Relaxed surfaces of CuSbSe2 (Pnma)

Miller indices refer to the conventional cell with roughly a = 6.4 Å, b = 4.0 Å, c = 15.0 Å. A slab's termination, or an adsorbate's site, needn't be the most stable one. Unless it was free, the lattice is the bulk crystal's, which may come from another functional.

A (001) slab (4 Cu, 4 Sb and 8 Se atoms), relaxed in r2SCAN+rVV10:
16
Lattice="3.9689 0 0 0 6.3465 0 0 0 27.0076" pbc="T T F"
Se 2.977 2.441 7.081
Se 0.992 5.697 7.791
Cu 2.977 4.556 8.139
Sb 0.992 1.747 8.739
Sb 2.977 4.652 10.706
Se 2.977 0.825 11.218
Cu 0.992 1.55 12.354
Se 0.992 3.927 12.408
Se 0.992 0.753 14.6
Cu 0.992 4.724 14.653
Se 2.977 3.998 15.789
Sb 2.977 1.479 16.302
Sb 0.992 4.92 18.269
Cu 2.977 1.383 18.868
Se 0.992 2.524 19.217
Se 2.977 5.615 19.927
